Relaxed point defects in GaB4As5 (C2)

Each is one defect in a periodic cell, named by the atoms that it adds and removes. Nearby atoms may have rearranged, and its site needn't be the most stable one. Unless it was free, the lattice is the bulk crystal's, which may come from another functional.

One interstitial H atom (As40B32Ga8H, charge +1), loosely relaxed in r2SCAN+rVV10:
81
Lattice="0 9.8821 0 -10.9778 0 -0.0405 0.0404 0 11.1606" pbc="T T T"
Ga -9.343 4.896 0.535
Ga -9.323 9.822 0.512
Ga -3.861 2.447 0.555
Ga -3.85 7.367 0.557
As -2.092 1.121 1.378
As -7.547 3.635 1.383
As -2.056 6.089 1.428
As -7.546 8.559 1.389
B -0.418 2.223 1.58
B -6.001 4.905 1.821
B -0.518 7.371 1.849
B -6.001 9.839 1.817
H -0.738 3.353 2.182
As -9.835 1.284 2.412
As -9.886 6.255 2.421
As -4.384 8.727 2.439
As -4.391 3.788 2.451
B -8.197 2.466 2.939
B -2.77 4.98 3.013
B -8.208 7.391 2.951
B -2.712 9.863 2.978
As -6.554 1.243 3.395
As -6.558 6.187 3.4
As -1.069 8.655 3.422
As -1.154 3.896 3.691
B -10.411 9.875 3.941
B -4.924 2.473 3.97
B -10.385 4.986 3.995
B -4.94 7.434 3.971
As -3.292 1.25 4.522
As -8.761 3.723 4.498
As -8.765 8.668 4.5
As -3.315 6.24 4.557
B -7.108 0.006 4.997
B -1.625 2.431 5.046
B -7.103 4.943 5.001
B -1.623 7.424 5.031
As -10.954 1.224 5.529
As -5.483 3.703 5.555
As 0.014 6.216 5.613
As -5.488 8.657 5.555
B -9.33 2.47 6.067
B -3.865 4.947 6.113
B -9.324 7.43 6.097
B -3.852 9.881 6.108
As -7.677 1.258 6.575
As -2.201 3.751 6.623
As -7.676 6.203 6.581
As -2.195 8.672 6.603
B -6.035 2.471 7.138
B -6.033 7.416 7.136
B -0.541 4.95 7.172
B -0.545 9.875 7.152
As -4.405 1.246 7.705
As -9.879 3.718 7.654
As -4.408 6.19 7.711
As -9.885 8.664 7.691
B -8.237 4.93 8.128
B -2.753 7.393 8.15
B -8.229 9.868 8.126
B -2.752 2.447 8.157
As -1.079 1.308 8.664
As -6.571 3.791 8.658
As -1.086 6.26 8.698
As -6.57 8.73 8.658
B -10.416 2.408 9.188
B -4.954 4.897 9.286
B -10.44 7.368 9.269
B -4.952 9.837 9.287
As -8.874 1.157 9.674
As -3.401 3.633 9.708
As -8.888 6.103 9.689
As -3.407 8.561 9.705
Ga -7.091 2.436 10.536
Ga -7.091 7.373 10.535
Ga -1.612 9.82 10.53
Ga -1.608 4.888 10.574
As -10.897 3.296 10.986
As -5.454 0.856 11.131
As -5.454 5.796 11.132
As 0.031 8.257 11.154

One interstitial H atom (As40B32Ga8H, charge -1), relaxed in r2SCAN+rVV10:
81
Lattice="0 9.8821 0 -10.9778 0 -0.0405 0.0404 0 11.1606" pbc="T T T"
As -5.461 0.872 -0.01
As -5.466 5.844 -0.007
As -10.954 8.295 -0.026
Ga -9.39 0.112 0.517
Ga -9.432 4.789 0.458
Ga -3.819 2.451 0.618
Ga -3.757 7.364 0.573
As -7.54 3.659 1.368
As -1.989 6.028 1.426
As -7.584 8.642 1.384
As -1.996 1.261 1.519
H -0.333 3.461 1.605
B -5.981 4.92 1.829
B -5.968 9.836 1.824
B -0.492 7.37 1.855
B -0.563 2.519 2.282
As -9.875 6.21 2.393
As -9.872 1.381 2.49
As -4.37 3.803 2.482
As -4.335 8.734 2.453
B -8.151 2.477 2.931
B -8.205 7.398 2.928
B -2.687 0.021 3.012
B -2.695 4.929 3.044
As -6.511 1.255 3.399
As -6.529 6.216 3.395
As -1.043 8.669 3.43
As -1.124 3.74 3.738
B -10.377 0.009 3.963
B -4.888 2.486 4.003
B -10.39 4.96 3.998
B -4.889 7.437 3.984
As -8.711 3.745 4.462
As -8.745 8.667 4.505
As -3.257 1.27 4.588
As -3.261 6.223 4.55
B -7.067 0.007 4.991
B -7.068 4.967 5.001
B -1.589 7.427 5.028
B -1.639 2.47 5.229
As -10.933 1.238 5.558
As -5.444 3.731 5.576
As -10.931 6.214 5.552
As -5.444 8.665 5.568
B -9.268 2.492 6.005
B -3.821 0.009 6.145
B -3.813 4.965 6.148
B -9.298 7.43 6.101
As -7.632 1.269 6.558
As -7.629 6.226 6.583
As -2.154 8.669 6.611
As -2.189 3.75 6.728
B -5.982 7.425 7.15
B -5.995 2.488 7.152
B -0.504 4.977 7.168
B -0.51 9.863 7.155
As -9.805 3.76 7.539
As -4.368 1.262 7.746
As -4.356 6.219 7.742
As -9.839 8.668 7.695
B -8.191 4.959 8.117
B -8.163 9.859 8.104
B -2.733 2.476 8.245
B -2.692 7.431 8.193
As -1.013 1.332 8.625
As -6.53 3.815 8.669
As -1.032 6.274 8.717
As -6.517 8.729 8.667
B -10.316 2.45 8.952
B -4.914 4.922 9.32
B -10.397 7.396 9.284
B -4.908 9.842 9.32
As -8.833 1.186 9.587
As -8.858 6.109 9.698
As -3.361 3.663 9.793
As -3.3 8.64 9.761
Ga -7.068 2.447 10.535
Ga -1.494 0.109 10.623
Ga -1.436 4.81 10.566
Ga -7.094 7.404 10.562
As -10.833 3.073 10.775

One interstitial H atom (As40B32Ga8H, atomic moments summing to 0.6 μB), relaxed in r2SCAN+rVV10:
81
Lattice="0 9.8821 0 -10.9778 0 -0.0405 0.0404 0 11.1606" pbc="T T T"
As -5.486 0.853 -0.021
As -5.493 5.81 -0.019
As -0.003 8.253 0.002
Ga -9.391 0.022 0.526
Ga -9.309 4.902 0.511
Ga -3.853 2.433 0.603
Ga -3.812 7.354 0.562
H -0.386 3.218 1.362
As -7.539 3.619 1.377
As -2.035 6.04 1.433
As -7.591 8.602 1.39
As -2.054 1.188 1.475
B -5.998 4.9 1.826
B -0.515 7.351 1.847
B -5.998 9.825 1.82
B -0.598 2.406 2.21
As -9.891 6.219 2.415
As -4.379 8.71 2.443
As -9.885 1.328 2.467
As -4.39 3.785 2.469
B -8.188 2.45 2.936
B -8.218 7.384 2.942
B -2.72 4.907 3.025
B -2.723 9.859 2.989
As -6.544 1.235 3.4
As -6.554 6.189 3.394
As -1.069 8.645 3.42
As -1.122 3.712 3.636
B -4.917 2.466 3.986
B -10.412 4.933 3.978
B -4.917 7.409 3.975
B -10.402 9.86 3.956
As -8.745 3.722 4.47
As -3.284 6.199 4.541
As -8.767 8.649 4.507
As -3.285 1.25 4.554
B -7.096 4.941 4.994
B -1.615 7.406 5.021
B -7.098 9.868 4.994
B -1.651 2.453 5.159
As 0.015 1.219 5.585
As -5.473 3.705 5.563
As 0.019 6.187 5.579
As -5.474 8.641 5.556
B -9.306 2.463 6.017
B -3.844 4.941 6.131
B -9.328 7.407 6.095
B -3.85 9.875 6.117
As -7.663 1.25 6.563
As -7.66 6.202 6.573
As -2.188 8.664 6.592
As -2.21 3.724 6.68
B -6.024 2.467 7.14
B -6.019 7.41 7.142
B -0.54 4.947 7.154
B -0.541 9.858 7.154
As -9.845 3.731 7.561
As -4.395 1.242 7.722
As -4.393 6.197 7.723
As -9.875 8.653 7.688
B -8.221 4.932 8.11
B -8.209 9.851 8.114
B -2.757 2.457 8.207
B -2.736 7.419 8.155
As -1.064 1.309 8.652
As -6.56 3.794 8.653
As -1.077 6.278 8.668
As -6.548 8.723 8.659
B -10.362 2.407 9.019
B -4.95 4.903 9.302
B -10.431 7.369 9.27
B -4.935 9.832 9.302
As -8.865 1.16 9.636
As -8.862 6.12 9.667
As -3.355 8.599 9.732
As -3.411 3.627 9.757
Ga -7.082 2.432 10.524
Ga -1.612 4.922 10.529
Ga -1.555 0.019 10.599
Ga -7.091 7.398 10.555
As -10.811 3.426 10.678
